Relaxed structures from a DFT study of these cases:
- a layer of atomic O on the Ni/Si-terminated NiSi(111) surface; axes b < a < c, 5.2 O atoms/nm²
- subsurface interstitial O under the Ni/Si-terminated NiSi(111) surface; axes b < a < c
- inward diffusion of O at the Ni/Si-terminated NiSi(111) surface; axes b < a < c
- outward diffusion of O at the Ni/Si-terminated NiSi(111) surface; axes b < a < c
- the transition state for diffusion of O into the Ni/Si-terminated NiSi(111) surface; axes b < a < c

They can include metastable forms, forms that only their symmetry keeps from distorting, and reference structures, such as a clean host or a free molecule. Many lattices were held, and may come from another functional. Learned potentials proposed many of the starting structures, and made any amorphous part.

A slab (36 Ni, 4 O and 40 Si atoms), relaxed in rev-vdW-DF2 with the first 26 atoms held:
80
Lattice="10.154 0 0 -0.47 7.5943 0 0 0 24.3" pbc="T T F"
Si 8.977 0.833 5.5
Si 3.665 4.63 5.5
Ni 1.128 0.699 5.714
Ni 5.97 4.496 5.714
Si 5.958 2.223 5.849
Si 0.646 6.02 5.849
Si 3.379 1.497 5.925
Si 8.221 5.294 5.925
Ni 8.209 3.022 6.06
Ni 2.897 6.819 6.06
Si 0.36 2.887 6.274
Si 5.202 6.684 6.274
Ni 7.278 0.711 7.01
Ni 1.966 4.508 7.01
Ni 4.285 3.147 7.279
Ni 9.127 6.944 7.279
Si 1.049 0.97 8.015
Si 5.891 4.768 8.015
Ni 3.354 0.836 8.229
Ni 8.196 4.633 8.229
Si 5.605 1.635 8.44
Si 8.184 2.361 8.365
Si 0.293 5.432 8.44
Si 2.872 6.158 8.365
Ni 0.281 3.159 8.575
Ni 5.123 6.956 8.575
Si 2.587 3.025 8.773
Si 7.429 6.822 8.773
Ni 9.507 0.853 9.551
Ni 4.195 4.65 9.551
Ni 6.493 3.294 9.815
Ni 1.181 7.091 9.815
Si 3.24 1.141 10.522
Si 8.082 4.938 10.522
Ni 5.55 1.006 10.733
Ni 0.238 4.803 10.733
Si 0.229 2.524 10.889
Si 5.071 6.321 10.889
Si 7.811 1.773 10.953
Si 2.499 5.571 10.953
Ni 2.473 3.309 11.09
Ni 7.315 7.106 11.09
Si 4.784 3.191 11.345
Si 9.626 6.989 11.345
Ni 1.55 1.018 12.05
Ni 6.392 4.815 12.05
Ni 8.7 3.449 12.264
Ni 3.388 7.247 12.264
Si 5.43 1.305 13.045
Si 0.118 5.102 13.045
Ni 7.784 1.168 13.262
Ni 2.472 4.965 13.263
Si 2.411 2.703 13.418
Si 7.253 6.5 13.418
Si 10.001 1.928 13.492
Si 4.689 5.726 13.492
Ni 4.668 3.452 13.661
Ni 9.51 7.249 13.661
Si 6.976 3.307 13.754
Si 1.664 7.104 13.754
Ni 3.679 1.145 14.506
Ni 8.521 4.942 14.506
Ni 0.736 3.657 14.738
Ni 5.578 7.455 14.738
Si 7.478 1.532 15.624
Si 2.166 5.33 15.624
Ni 9.844 1.461 15.761
Ni 4.532 5.259 15.761
Ni 6.558 3.629 15.919
Ni 1.245 7.426 15.919
Si 1.953 2.128 15.959
Si 6.795 5.926 15.959
Si 9.084 3.544 16.243
Si 3.772 7.342 16.243
Si 4.648 2.378 16.414
Si 9.49 6.175 16.414
O 3.103 2.909 16.933
O 7.945 6.706 16.933
O 4.697 0.921 17.361
O 9.539 4.718 17.361

A slab (36 Ni, 4 O and 40 Si atoms), relaxed in rev-vdW-DF2 with the first 26 atoms held:
80
Lattice="10.154 0 0 -0.47 7.5943 0 0 0 24.3" pbc="T T F"
Si 8.977 0.833 5.5
Si 3.665 4.63 5.5
Ni 1.128 0.699 5.714
Ni 5.97 4.496 5.714
Si 5.958 2.223 5.849
Si 0.646 6.02 5.849
Si 3.379 1.497 5.925
Si 8.221 5.294 5.925
Ni 8.209 3.022 6.06
Ni 2.897 6.819 6.06
Si 0.36 2.887 6.274
Si 5.202 6.684 6.274
Ni 7.278 0.711 7.01
Ni 1.966 4.508 7.01
Ni 4.285 3.147 7.279
Ni 9.127 6.944 7.279
Si 1.049 0.97 8.015
Si 5.891 4.768 8.015
Ni 3.354 0.836 8.229
Ni 8.196 4.633 8.229
Si 5.605 1.635 8.44
Si 8.184 2.361 8.365
Si 0.293 5.432 8.44
Si 2.872 6.158 8.365
Ni 0.281 3.159 8.575
Ni 5.123 6.956 8.575
Si 2.588 3.024 8.765
Si 7.429 6.821 8.765
Ni 9.509 0.854 9.563
Ni 4.197 4.651 9.563
Ni 6.493 3.294 9.815
Ni 1.181 7.091 9.815
Si 3.251 1.145 10.512
Si 8.093 4.942 10.512
Ni 5.564 1.01 10.749
Ni 0.252 4.807 10.749
Si 0.227 2.531 10.888
Si 5.069 6.328 10.888
Si 7.809 1.774 10.966
Si 2.497 5.571 10.966
Ni 2.478 3.304 11.073
Ni 7.32 7.102 11.073
Si 4.787 3.182 11.356
Si 9.629 6.979 11.356
Ni 1.545 1.018 12.031
Ni 6.386 4.815 12.031
Ni 8.702 3.465 12.255
Ni 3.39 7.262 12.255
Si 5.46 1.284 13.067
Si 0.148 5.082 13.067
Ni 7.763 1.162 13.278
Ni 2.451 4.959 13.278
Si 2.425 2.69 13.391
Si 7.267 6.487 13.39
Si 10.002 1.933 13.454
Si 4.69 5.73 13.454
Ni 4.687 3.449 13.702
Ni 9.529 7.246 13.702
Si 7.023 3.341 13.756
Si 1.712 7.138 13.756
Ni 3.75 1.205 14.544
Ni 8.592 5.002 14.544
Ni 0.764 3.594 14.799
Ni 5.606 7.391 14.799
Ni 9.958 1.356 15.709
Ni 4.645 5.153 15.709
Si 7.355 1.437 15.777
Si 2.043 5.234 15.777
Ni 1.983 0.037 15.939
Ni 6.825 3.835 15.939
Si 2.017 2.201 16.06
Si 4.623 2.847 16.057
Si 9.011 3.331 16.102
Si 6.859 5.999 16.06
Si 9.465 6.645 16.057
Si 3.7 7.128 16.103
O 6.055 2.166 16.776
O 0.743 5.963 16.776
O 3.274 2.748 17.075
O 8.117 6.545 17.074

A slab (36 Ni, 4 O and 40 Si atoms), relaxed in rev-vdW-DF2 with the first 26 atoms held:
80
Lattice="10.154 0 0 -0.47 7.5943 0 0 0 24.3" pbc="T T F"
Si 8.977 0.833 5.5
Si 3.665 4.63 5.5
Ni 1.128 0.699 5.714
Ni 5.97 4.496 5.714
Si 5.958 2.223 5.849
Si 0.646 6.02 5.849
Si 3.379 1.497 5.925
Si 8.221 5.294 5.925
Ni 8.209 3.022 6.06
Ni 2.897 6.819 6.06
Si 0.36 2.887 6.274
Si 5.202 6.684 6.274
Ni 7.278 0.711 7.01
Ni 1.966 4.508 7.01
Ni 4.285 3.147 7.279
Ni 9.127 6.944 7.279
Si 1.049 0.97 8.015
Si 5.891 4.768 8.015
Ni 3.354 0.836 8.229
Ni 8.196 4.633 8.229
Si 5.605 1.635 8.44
Si 8.184 2.361 8.365
Si 0.293 5.432 8.44
Si 2.872 6.158 8.365
Ni 0.281 3.159 8.575
Ni 5.123 6.956 8.575
Si 2.588 3.021 8.782
Si 7.428 6.824 8.76
Ni 9.515 0.857 9.552
Ni 4.188 4.648 9.557
Ni 6.479 3.295 9.802
Ni 1.193 7.091 9.82
Si 3.25 1.134 10.537
Si 8.08 4.946 10.504
Ni 0.247 4.807 10.734
Ni 5.565 0.999 10.76
Si 7.818 1.787 10.913
Si 0.228 2.536 10.884
Si 5.06 6.315 10.9
Si 2.494 5.56 10.996
Ni 2.472 3.304 11.112
Ni 7.317 7.103 11.057
Si 9.63 6.984 11.32
Si 4.783 3.177 11.355
Ni 6.383 4.795 12.022
Ni 1.54 1.046 12.066
Ni 8.697 3.478 12.242
Ni 3.385 7.238 12.284
Si 0.147 5.093 13.05
Ni 7.73 1.13 13.149
Si 5.416 1.269 13.084
Ni 2.468 4.972 13.377
Si 7.244 6.47 13.375
Si 9.971 1.992 13.476
Si 2.421 2.72 13.456
Si 4.702 5.693 13.51
Ni 9.493 7.292 13.6
Si 7.002 3.29 13.734
Ni 4.683 3.419 13.671
Si 1.676 7.125 13.768
Ni 8.562 5.002 14.511
Ni 3.693 1.158 14.566
Ni 5.62 7.38 14.808
Ni 0.701 3.693 14.88
Si 7.561 1.393 15.548
Ni 9.891 1.483 15.71
Ni 4.757 5.084 15.73
Si 1.802 5.46 15.804
Ni 1.731 0.033 15.872
Ni 6.636 3.516 15.915
Si 2.006 2.239 16.001
Si 6.852 5.797 16.006
Si 9.328 6.839 15.991
Si 8.888 3.404 16.188
Si 3.865 7.4 16.287
Si 4.686 2.435 16.469
O 3.193 5.897 16.813
O 3.155 2.982 16.986
O 8.066 6.41 17.043
O 4.719 0.959 17.414

A slab (36 Ni, 4 O and 40 Si atoms), relaxed in rev-vdW-DF2 with the first 26 atoms held:
80
Lattice="10.154 0 0 -0.47 7.5943 0 0 0 24.3" pbc="T T F"
Si 8.977 0.833 5.5
Si 3.665 4.63 5.5
Ni 1.128 0.699 5.714
Ni 5.97 4.496 5.714
Si 5.958 2.223 5.849
Si 0.646 6.02 5.849
Si 3.379 1.497 5.925
Si 8.221 5.294 5.925
Ni 8.209 3.022 6.06
Ni 2.897 6.819 6.06
Si 0.36 2.887 6.274
Si 5.202 6.684 6.274
Ni 7.278 0.711 7.01
Ni 1.966 4.508 7.01
Ni 4.285 3.147 7.279
Ni 9.127 6.944 7.279
Si 1.049 0.97 8.015
Si 5.891 4.768 8.015
Ni 3.354 0.836 8.229
Ni 8.196 4.633 8.229
Si 5.605 1.635 8.44
Si 8.184 2.361 8.365
Si 0.293 5.432 8.44
Si 2.872 6.158 8.365
Ni 0.281 3.159 8.575
Ni 5.123 6.956 8.575
Si 2.588 3.025 8.774
Si 7.428 6.82 8.761
Ni 9.514 0.851 9.554
Ni 4.189 4.652 9.56
Ni 6.485 3.294 9.809
Ni 1.185 7.092 9.819
Si 3.255 1.142 10.523
Si 8.081 4.942 10.512
Ni 0.243 4.807 10.736
Ni 5.565 1.006 10.754
Si 7.82 1.776 10.916
Si 0.235 2.534 10.879
Si 5.058 6.321 10.901
Si 2.488 5.571 10.996
Ni 2.478 3.315 11.092
Ni 7.312 7.095 11.062
Si 9.627 6.983 11.348
Si 4.784 3.186 11.358
Ni 1.549 1.033 12.038
Ni 6.382 4.801 12.034
Ni 8.701 3.458 12.242
Ni 3.383 7.253 12.273
Si 5.437 1.282 13.073
Si 0.134 5.09 13.055
Ni 7.756 1.126 13.164
Si 9.977 1.925 13.442
Si 2.427 2.725 13.409
Ni 2.448 5.002 13.388
Si 7.25 6.466 13.393
Si 4.694 5.727 13.515
Si 6.999 3.281 13.735
Ni 4.685 3.455 13.682
Ni 9.515 7.237 13.677
Si 1.693 7.178 13.771
Ni 3.734 1.207 14.539
Ni 8.537 4.951 14.513
Ni 0.682 3.625 14.782
Ni 5.637 7.396 14.789
Si 7.54 1.396 15.564
Ni 9.952 1.37 15.694
Si 2.072 5.311 15.784
Ni 4.503 5.283 15.812
Ni 1.99 0.087 15.941
Ni 6.59 3.567 15.906
Si 2.031 2.275 15.966
Si 6.805 5.817 16.024
Si 9.405 6.679 16.041
Si 8.895 3.323 16.142
Si 3.847 7.39 16.284
Si 4.718 2.403 16.47
O 0.726 6.007 16.714
O 3.183 2.981 16.983
O 8.065 6.396 17.031
O 4.773 0.961 17.414

A slab (36 Ni, 4 O and 40 Si atoms), relaxed in rev-vdW-DF2 with the first 26 atoms held:
80
Lattice="10.154 0 0 -0.47 7.5943 0 0 0 24.3" pbc="T T F"
Si 8.977 0.833 5.5
Si 3.665 4.63 5.5
Ni 1.128 0.699 5.714
Ni 5.97 4.496 5.714
Si 5.958 2.223 5.849
Si 0.646 6.02 5.849
Si 3.379 1.497 5.925
Si 8.221 5.294 5.925
Ni 8.209 3.022 6.06
Ni 2.897 6.819 6.06
Si 0.36 2.887 6.274
Si 5.202 6.684 6.274
Ni 7.278 0.711 7.01
Ni 1.966 4.508 7.01
Ni 4.285 3.147 7.279
Ni 9.127 6.944 7.279
Si 1.049 0.97 8.015
Si 5.891 4.768 8.015
Ni 3.354 0.836 8.229
Ni 8.196 4.633 8.229
Si 5.605 1.635 8.44
Si 8.184 2.361 8.365
Si 0.293 5.432 8.44
Si 2.872 6.158 8.365
Ni 0.281 3.159 8.575
Ni 5.123 6.956 8.575
Si 2.589 3.023 8.789
Si 7.426 6.818 8.765
Ni 9.514 0.853 9.546
Ni 4.188 4.658 9.557
Ni 6.479 3.294 9.802
Ni 1.187 7.092 9.808
Si 3.254 1.128 10.537
Si 8.073 4.942 10.512
Ni 0.243 4.798 10.727
Ni 5.571 1.004 10.795
Si 7.824 1.784 10.897
Si 0.234 2.529 10.879
Si 5.057 6.32 10.914
Si 2.493 5.575 10.982
Ni 2.481 3.303 11.119
Ni 7.311 7.095 11.066
Si 4.783 3.18 11.326
Si 9.627 6.973 11.311
Ni 1.541 1.026 12.055
Ni 6.378 4.802 12.053
Ni 8.686 3.468 12.242
Ni 3.386 7.26 12.317
Si 0.147 5.072 13.036
Ni 7.723 1.122 13.117
Si 5.398 1.274 13.152
Ni 2.469 4.94 13.309
Si 9.966 1.958 13.43
Si 7.247 6.47 13.392
Si 2.431 2.669 13.473
Si 4.683 5.708 13.531
Ni 4.648 3.441 13.597
Ni 9.486 7.258 13.596
Si 6.976 3.274 13.753
Si 1.671 7.097 13.765
Ni 8.58 4.955 14.523
Ni 3.71 1.18 14.708
Ni 0.708 3.635 14.827
Ni 5.601 7.375 14.864
Si 7.579 1.399 15.48
Ni 9.911 1.332 15.625
Si 2.193 5.266 15.687
Ni 4.655 5.129 15.87
Ni 1.409 7.407 15.935
Si 1.837 2.091 16.024
Ni 6.811 3.648 15.951
Si 6.942 5.918 15.975
Si 9.477 6.646 15.962
Si 9.034 3.345 16.228
Si 3.812 7.192 16.328
Si 4.226 2.113 16.821
O 5.193 3.416 16.919
O 8.158 6.472 17.029
O 2.723 2.616 17.349
O 4.603 0.681 17.61

A slab (36 Ni, 4 O and 40 Si atoms), relaxed in rev-vdW-DF2 with the first 26 atoms held:
80
Lattice="10.154 0 0 -0.47 7.5943 0 0 0 24.3" pbc="T T F"
Si 8.977 0.833 5.5
Si 3.665 4.63 5.5
Ni 1.128 0.699 5.714
Ni 5.97 4.496 5.714
Si 5.958 2.223 5.849
Si 0.646 6.02 5.849
Si 3.379 1.497 5.925
Si 8.221 5.294 5.925
Ni 8.209 3.022 6.06
Ni 2.897 6.819 6.06
Si 0.36 2.887 6.274
Si 5.202 6.684 6.274
Ni 7.278 0.711 7.01
Ni 1.966 4.508 7.01
Ni 4.285 3.147 7.279
Ni 9.127 6.944 7.279
Si 1.049 0.97 8.015
Si 5.891 4.768 8.015
Ni 3.354 0.836 8.229
Ni 8.196 4.633 8.229
Si 5.605 1.635 8.44
Si 8.184 2.361 8.365
Si 0.293 5.432 8.44
Si 2.872 6.158 8.365
Ni 0.281 3.159 8.575
Ni 5.123 6.956 8.575
Si 7.422 6.813 8.74
Si 2.588 3.025 8.789
Ni 9.502 0.861 9.528
Ni 4.184 4.654 9.566
Ni 6.473 3.291 9.811
Ni 1.202 7.095 9.808
Si 8.073 4.931 10.515
Si 3.244 1.129 10.552
Ni 0.244 4.788 10.699
Ni 5.546 1.006 10.767
Si 7.803 1.789 10.936
Si 0.218 2.518 10.889
Si 5.052 6.316 10.928
Si 2.493 5.571 11.009
Ni 7.288 7.119 11.019
Ni 2.463 3.311 11.121
Si 9.617 6.975 11.247
Si 4.774 3.19 11.373
Ni 1.551 1.044 12.077
Ni 6.394 4.779 12.052
Ni 8.676 3.432 12.261
Ni 3.371 7.23 12.343
Si 0.198 5.088 12.974
Si 5.371 1.308 13.095
Ni 7.714 1.18 13.235
Si 7.177 6.544 13.293
Ni 2.478 4.975 13.388
Ni 9.477 7.269 13.45
Si 9.961 1.934 13.492
Si 2.379 2.725 13.463
Si 4.719 5.682 13.548
Ni 4.645 3.432 13.706
Si 1.583 7.126 13.838
Si 6.939 3.302 13.858
Ni 8.525 4.95 14.177
Ni 3.606 1.138 14.57
Ni 5.531 7.431 14.717
Ni 0.626 3.654 14.842
Si 7.422 1.357 15.678
Si 2.013 5.374 15.719
O 8.173 6.021 15.706
Ni 9.789 1.51 15.814
Ni 4.638 5.255 15.839
Si 1.909 2.123 15.942
Si 8.692 3.455 15.99
Ni 1.079 7.437 16.019
Ni 6.397 3.44 16.105
Si 3.768 7.271 16.253
Si 4.502 2.277 16.581
Si 6.79 5.644 16.71
Si 8.902 7.165 16.751
O 2.958 2.833 17.058
O 4.532 0.795 17.468
O 7.652 6.63 17.838

A slab (36 Ni, 4 O and 40 Si atoms), relaxed in rev-vdW-DF2 with the first 26 atoms held:
80
Lattice="10.154 0 0 -0.47 7.5943 0 0 0 24.3" pbc="T T F"
Si 8.977 0.833 5.5
Si 3.665 4.63 5.5
Ni 1.128 0.699 5.714
Ni 5.97 4.496 5.714
Si 5.958 2.223 5.849
Si 0.646 6.02 5.849
Si 3.379 1.497 5.925
Si 8.221 5.294 5.925
Ni 8.209 3.022 6.06
Ni 2.897 6.819 6.06
Si 0.36 2.887 6.274
Si 5.202 6.684 6.274
Ni 7.278 0.711 7.01
Ni 1.966 4.508 7.01
Ni 4.285 3.147 7.279
Ni 9.127 6.944 7.279
Si 1.049 0.97 8.015
Si 5.891 4.768 8.015
Ni 3.354 0.836 8.229
Ni 8.196 4.633 8.229
Si 5.605 1.635 8.44
Si 8.184 2.361 8.365
Si 0.293 5.432 8.44
Si 2.872 6.158 8.365
Ni 0.281 3.159 8.575
Ni 5.123 6.956 8.575
Si 2.589 3.02 8.78
Si 7.428 6.823 8.781
Ni 9.511 0.85 9.549
Ni 4.187 4.649 9.554
Ni 6.483 3.292 9.812
Ni 1.189 7.088 9.81
Si 3.269 1.133 10.518
Si 8.057 4.941 10.528
Ni 0.226 4.805 10.705
Ni 5.58 0.995 10.777
Si 7.831 1.781 10.922
Si 0.244 2.532 10.864
Si 5.062 6.305 10.883
Si 2.484 5.574 11.007
Ni 2.493 3.307 11.101
Ni 7.313 7.091 11.108
Si 9.631 6.988 11.329
Si 4.8 3.182 11.353
Ni 1.55 1.018 12.018
Ni 6.378 4.82 12.104
Ni 8.728 3.478 12.25
Ni 3.413 7.258 12.294
Si 0.115 5.1 13.015
Si 5.508 1.264 13.107
Ni 7.8 1.145 13.176
Ni 2.327 5.007 13.3
Si 10.01 1.952 13.439
Si 2.477 2.663 13.386
Si 4.828 5.936 13.513
Si 7.35 6.467 13.471
Ni 4.804 3.357 13.629
Ni 9.556 7.29 13.635
Si 7.119 3.338 13.816
Si 1.739 7.257 13.817
Ni 3.844 1.195 14.624
O 3.982 4.915 14.558
Ni 8.7 5.059 14.677
Ni 0.747 3.597 14.765
Ni 5.789 7.46 14.903
Si 7.761 1.462 15.56
Si 1.346 5.48 15.636
Ni -0.019 1.491 15.725
Si 2.197 2.309 15.968
Ni 6.825 3.642 16.005
Ni 2.08 0.028 16.067
Si 9.496 6.95 16.145
Ni 4.936 5.476 16.235
Si 9.084 3.404 16.345
Si 7.041 5.917 16.257
Si 4.876 2.568 16.512
Si 4.011 7.531 16.501
O 3.321 3.191 16.875
O 8.267 6.546 17.238
O 4.918 1.204 17.529

A slab (36 Ni, 4 O and 40 Si atoms), relaxed in rev-vdW-DF2 with the first 26 atoms held:
80
Lattice="10.154 0 0 -0.47 7.5943 0 0 0 24.3" pbc="T T F"
Si 8.977 0.833 5.5
Si 3.665 4.63 5.5
Ni 1.128 0.699 5.714
Ni 5.97 4.496 5.714
Si 5.958 2.223 5.849
Si 0.646 6.02 5.849
Si 3.379 1.497 5.925
Si 8.221 5.294 5.925
Ni 8.209 3.022 6.06
Ni 2.897 6.819 6.06
Si 0.36 2.887 6.274
Si 5.202 6.684 6.274
Ni 7.278 0.711 7.01
Ni 1.966 4.508 7.01
Ni 4.285 3.147 7.279
Ni 9.127 6.944 7.279
Si 1.049 0.97 8.015
Si 5.891 4.768 8.015
Ni 3.354 0.836 8.229
Ni 8.196 4.633 8.229
Si 5.605 1.635 8.44
Si 8.184 2.361 8.365
Si 0.293 5.432 8.44
Si 2.872 6.158 8.365
Ni 0.281 3.159 8.575
Ni 5.123 6.956 8.575
Si 2.587 3.022 8.752
Si 7.424 6.807 8.771
Ni 9.498 0.826 9.535
Ni 4.194 4.676 9.55
Ni 6.47 3.287 9.816
Ni 1.168 7.072 9.814
Si 3.256 1.144 10.522
Si 8.078 4.927 10.525
Ni 5.568 1.008 10.78
Si 0.193 2.522 10.826
Ni 0.239 4.797 10.789
Si 7.82 1.772 10.924
Si 5.052 6.327 10.9
Ni 2.453 3.325 10.994
Si 2.485 5.584 11.005
Ni 7.301 7.085 11.079
Si 4.739 3.191 11.34
Si 9.599 6.957 11.368
Ni 1.504 0.94 11.895
Ni 6.37 4.798 12.04
Ni 8.695 3.437 12.278
Ni 3.396 7.293 12.285
Si 5.398 1.292 13.121
Ni 7.728 1.133 13.165
Si 0.191 5.081 13.153
O 1.212 2.259 13.278
Ni 2.533 5.099 13.369
Si 7.299 6.442 13.425
Si 4.753 5.78 13.502
Ni 4.655 3.493 13.624
Ni 9.478 7.274 13.686
Si 9.746 2.104 13.85
Si 6.959 3.3 13.775
Si 1.695 7.203 13.79
Si 2.469 3.029 14.123
Ni 8.583 4.869 14.553
Ni 3.782 1.255 14.707
Ni 5.693 7.404 14.816
Ni 0.647 3.885 15.452
Si 7.528 1.416 15.614
Ni 4.585 5.273 15.793
Si 2.257 5.477 15.801
Ni 9.911 1.396 15.935
Ni 6.561 3.552 15.975
Si 6.876 5.813 16.041
Si 9.525 6.564 15.963
Ni 1.414 7.586 15.979
Si 3.898 7.361 16.337
Si 1.986 2.218 16.378
Si 8.799 3.348 16.492
Si 4.733 2.328 16.688
O 8.166 6.422 16.992
O 3.241 2.86 17.315
O 4.85 0.831 17.547

A slab (36 Ni, 4 O and 40 Si atoms), relaxed in rev-vdW-DF2 with the first 26 atoms held:
80
Lattice="10.154 0 0 -0.47 7.5943 0 0 0 24.3" pbc="T T F"
Si 8.977 0.833 5.5
Si 3.665 4.63 5.5
Ni 1.128 0.699 5.714
Ni 5.97 4.496 5.714
Si 5.958 2.223 5.849
Si 0.646 6.02 5.849
Si 3.379 1.497 5.925
Si 8.221 5.294 5.925
Ni 8.209 3.022 6.06
Ni 2.897 6.819 6.06
Si 0.36 2.887 6.274
Si 5.202 6.684 6.274
Ni 7.278 0.711 7.01
Ni 1.966 4.508 7.01
Ni 4.285 3.147 7.279
Ni 9.127 6.944 7.279
Si 1.049 0.97 8.015
Si 5.891 4.768 8.015
Ni 3.354 0.836 8.229
Ni 8.196 4.633 8.229
Si 5.605 1.635 8.44
Si 8.184 2.361 8.365
Si 0.293 5.432 8.44
Si 2.872 6.158 8.365
Ni 0.281 3.159 8.575
Ni 5.123 6.956 8.575
Si 2.58 3.019 8.79
Si 7.422 6.827 8.759
Ni 4.178 4.648 9.535
Ni 9.506 0.851 9.554
Ni 6.492 3.297 9.815
Ni 1.198 7.098 9.829
Si 8.099 4.962 10.492
Si 3.246 1.159 10.556
Ni 5.554 0.962 10.716
Ni 0.235 4.792 10.737
Si 7.801 1.77 10.928
Si 0.218 2.522 10.906
Si 5.022 6.312 10.892
Si 2.475 5.532 10.957
Ni 2.485 3.289 11.146
Ni 7.318 7.11 11.064
Si 4.806 3.213 11.32
Si 9.629 6.988 11.329
Ni 6.411 4.919 11.978
Ni 1.531 1.028 12.112
Ni 8.621 3.46 12.254
Ni 3.286 7.212 12.263
O 5.218 2.698 13.012
Si 5.359 0.938 13.088
Si 0.072 5.071 13.064
Ni 7.703 1.13 13.191
Ni 2.395 4.951 13.278
Si 7.207 6.475 13.425
Si 9.91 1.967 13.472
Si 2.279 2.717 13.515
Si 4.694 5.605 13.577
Ni 9.437 7.269 13.616
Si 6.843 3.373 13.703
Si 1.594 7.053 13.819
Ni 8.505 4.988 14.548
Ni 3.51 1.077 14.592
Ni 4.192 3.565 14.554
Ni 0.621 3.661 14.899
Ni 5.595 7.383 14.852
Si 7.417 1.475 15.538
Ni 9.858 1.41 15.688
Si 2.248 5.267 15.656
Ni 6.505 3.607 15.92
Si 9.386 6.716 15.985
Ni 1.372 7.404 16.029
Si 1.908 2.115 16.091
Ni 4.574 5.393 16.069
Si 6.829 5.849 16.107
Si 8.814 3.376 16.192
Si 3.822 7.487 16.385
Si 4.474 2.609 16.634
O 8.093 6.476 17.058
O 2.891 2.861 17.25
O 4.754 1.127 17.437

A slab (36 Ni, 4 O and 40 Si atoms), relaxed in rev-vdW-DF2 with the first 26 atoms held:
80
Lattice="10.154 0 0 -0.47 7.5943 0 0 0 24.3" pbc="T T F"
Si 8.977 0.833 5.5
Si 3.665 4.63 5.5
Ni 1.128 0.699 5.714
Ni 5.97 4.496 5.714
Si 5.958 2.223 5.849
Si 0.646 6.02 5.849
Si 3.379 1.497 5.925
Si 8.221 5.294 5.925
Ni 8.209 3.022 6.06
Ni 2.897 6.819 6.06
Si 0.36 2.887 6.274
Si 5.202 6.684 6.274
Ni 7.278 0.711 7.01
Ni 1.966 4.508 7.01
Ni 4.285 3.147 7.279
Ni 9.127 6.944 7.279
Si 1.049 0.97 8.015
Si 5.891 4.768 8.015
Ni 3.354 0.836 8.229
Ni 8.196 4.633 8.229
Si 5.605 1.635 8.44
Si 8.184 2.361 8.365
Si 0.293 5.432 8.44
Si 2.872 6.158 8.365
Ni 0.281 3.159 8.575
Ni 5.123 6.956 8.575
Si 7.42 6.808 8.747
Si 2.58 3.006 8.773
Ni 9.492 0.838 9.534
Ni 4.189 4.662 9.537
Ni 6.456 3.291 9.81
Ni 1.174 7.085 9.818
Si 8.149 4.936 10.469
Si 3.202 1.1 10.575
Ni 0.258 4.777 10.785
Ni 5.509 1.062 10.894
Si 7.788 1.756 10.87
Si 0.183 2.482 10.924
Si 2.499 5.53 10.913
Si 5.064 6.356 10.88
Ni 7.288 7.094 11.044
Ni 2.392 3.253 11.088
Si 4.67 3.235 11.278
Si 9.605 6.984 11.322
Ni 6.546 4.839 11.928
Ni 1.51 0.98 12.127
Ni 8.602 3.393 12.247
Ni 3.32 7.134 12.315
O 4.903 4.195 12.755
Ni 7.6 1.062 13.102
Ni 2.091 4.887 13.121
Si -0.131 5.04 13.086
Si 5.275 1.208 13.211
Si 7.112 6.423 13.39
Si 9.848 1.892 13.479
Si 2.331 2.682 13.502
Ni 9.305 7.217 13.622
Si 4.216 5.507 13.747
Si 6.947 3.13 13.842
Si 1.472 6.984 13.777
Ni 4.584 3.077 14.449
Ni 3.438 0.941 14.535
Ni 8.351 4.88 14.55
Ni 5.451 7.188 14.762
Ni 0.551 3.542 14.89
Si 7.459 1.209 15.541
Si 2.055 5.157 15.609
Ni 9.825 1.286 15.713
Si 1.867 2.022 16.04
Ni 6.518 3.443 16.018
Ni 4.46 5.141 15.979
Si 9.256 6.635 16.018
Ni 1.282 7.313 15.983
Si 6.71 5.705 16.104
Si 8.78 3.236 16.23
Si 3.686 7.27 16.34
Si 4.504 2.422 16.624
O 7.962 6.319 17.084
O 2.916 2.731 17.163
O 4.697 0.899 17.368

A slab (36 Ni, 4 O and 40 Si atoms), relaxed in rev-vdW-DF2 with the first 26 atoms held:
80
Lattice="10.154 0 0 -0.47 7.5943 0 0 0 24.3" pbc="T T F"
Si 8.977 0.833 5.5
Si 3.665 4.63 5.5
Ni 1.128 0.699 5.714
Ni 5.97 4.496 5.714
Si 5.958 2.223 5.849
Si 0.646 6.02 5.849
Si 3.379 1.497 5.925
Si 8.221 5.294 5.925
Ni 8.209 3.022 6.06
Ni 2.897 6.819 6.06
Si 0.36 2.887 6.274
Si 5.202 6.684 6.274
Ni 7.278 0.711 7.01
Ni 1.966 4.508 7.01
Ni 4.285 3.147 7.279
Ni 9.127 6.944 7.279
Si 1.049 0.97 8.015
Si 5.891 4.768 8.015
Ni 3.354 0.836 8.229
Ni 8.196 4.633 8.229
Si 5.605 1.635 8.44
Si 8.184 2.361 8.365
Si 0.293 5.432 8.44
Si 2.872 6.158 8.365
Ni 0.281 3.159 8.575
Ni 5.123 6.956 8.575
Si 2.583 3.027 8.773
Si 7.423 6.815 8.767
Ni 9.506 0.85 9.531
Ni 4.18 4.649 9.566
Ni 6.474 3.296 9.802
Ni 1.196 7.093 9.837
Si 3.271 1.156 10.518
Si 8.077 4.956 10.521
Ni 0.221 4.769 10.709
Ni 5.571 0.995 10.785
Si 7.813 1.769 10.875
Si 0.205 2.517 10.888
Si 5.035 6.324 10.903
Si 2.464 5.556 10.997
Ni 2.469 3.326 11.09
Ni 7.338 7.085 11.086
Si 9.658 7.025 11.326
Si 4.762 3.173 11.358
Ni 1.595 1.16 12.036
Ni 6.341 4.773 12.001
Ni 8.63 3.44 12.236
Ni 3.308 7.24 12.281
O -0.054 6.541 13.031
Ni 7.594 1.144 13.074
Si 5.315 1.274 13.111
Si 0.09 4.767 13.085
Ni 2.437 4.957 13.377
Si 7.071 6.437 13.372
Si 9.957 1.878 13.53
Si 2.358 2.725 13.499
Si 4.636 5.698 13.491
Si 6.915 3.255 13.738
Ni 4.614 3.431 13.672
Si 1.556 7.163 13.748
Ni 8.819 7.445 14.355
Ni 3.612 1.159 14.599
Ni 8.352 4.887 14.6
Ni 5.519 7.371 14.816
Ni 0.639 3.659 14.943
Si 7.594 1.288 15.474
Si 1.993 5.388 15.689
Ni 4.441 5.213 15.756
Ni 6.508 3.495 15.925
Ni 9.946 1.524 15.992
Ni 1.278 7.506 15.972
Si 2.003 2.2 16.064
Si 6.761 5.793 16.1
Si 8.783 3.386 16.252
Si 3.714 7.292 16.303
Si 9.297 6.817 16.398
Si 4.668 2.298 16.555
O 3.165 2.925 17.058
O 7.926 6.339 17.266
O 4.679 0.829 17.454
